Relaxed crystal structures

KCaBr3 (Pnma), relaxed in r2SCAN+rVV10:
{"group": "Pnma", "cell": {"a": 8.004, "b": 10.889, "c": 7.442}, "sites": [["K", "4c", 0.086, 0.25, 0.4676], ["Ca", "4a", 0, 0, 0], ["Br", "4c", 0.4703, 0.25, 0.6145], ["Br", "8d", 0.1927, 0.5562, 0.6842]]}

CaPb2Br6 (R-3m), relaxed in r2SCAN+rVV10:
{"group": "R-3m", "cell": {"a": 4.336, "c": 56.617}, "sites": [["Ca", "3a", 0, 0, 0], ["Pb", "6c", 0, 0, 0.4435], ["Br", "6c", 0, 0, 0.0799], ["Br", "6c", 0, 0, 0.1929], ["Br", "6c", 0, 0, 0.3068]]}

CaBr2 (Pnnm), relaxed in r2SCAN+rVV10:
{"group": "Pnnm", "cell": {"a": 6.497, "b": 6.896, "c": 4.299}, "sites": [["Ca", "2a", 0, 0, 0], ["Br", "4g", 0.2562, 0.3432, 0]]}

RbCaBr3 (Pnma), relaxed in r2SCAN+rVV10:
{"group": "Pnma", "cell": {"a": 9.468, "b": 4.346, "c": 15.901}, "sites": [["Rb", "4c", 0.0777, 0.25, 0.176], ["Ca", "4c", 0.3311, 0.25, 0.9422], ["Br", "4c", 0.2013, 0.25, 0.7846], ["Br", "4c", 0.3364, 0.25, 0.5083], ["Br", "4c", 0.4762, 0.25, 0.1049]]}

K2CaBr4 (Pbam), relaxed in r2SCAN+rVV10:
{"group": "Pbam", "cell": {"a": 8.072, "b": 13.113, "c": 4.444}, "sites": [["K", "4g", 0.0839, 0.3199, 0], ["Ca", "2b", 0, 0, 0.5], ["Br", "4g", 0.2268, 0.0505, 0], ["Br", "4h", 0.1301, 0.7988, 0.5]]}

TlCaBr3 (Cmcm), relaxed in r2SCAN+rVV10:
{"group": "Cmcm", "cell": {"a": 4.227, "b": 13.88, "c": 10.816}, "sites": [["Tl", "4c", 0, 0.2557, 0.25], ["Ca", "4a", 0, 0, 0], ["Br", "4c", 0, 0.9342, 0.25], ["Br", "8f", 0, 0.3628, 0.5492]]}

CaInBr3 (Cmcm), relaxed in r2SCAN+rVV10:
{"group": "Cmcm", "cell": {"a": 4.223, "b": 13.864, "c": 10.828}, "sites": [["Ca", "4a", 0, 0, 0], ["In", "4c", 0, 0.2601, 0.25], ["Br", "4c", 0, 0.9328, 0.25], ["Br", "8f", 0, 0.3626, 0.5469]]}

Ca2SnBr6 (R-3m), relaxed in r2SCAN+rVV10:
{"group": "R-3m", "cell": {"a": 4.246, "c": 56.583}, "sites": [["Ca", "6c", 0, 0, 0.445], ["Sn", "3a", 0, 0, 0], ["Br", "6c", 0, 0, 0.0843], ["Br", "6c", 0, 0, 0.1943], ["Br", "6c", 0, 0, 0.3032]]}
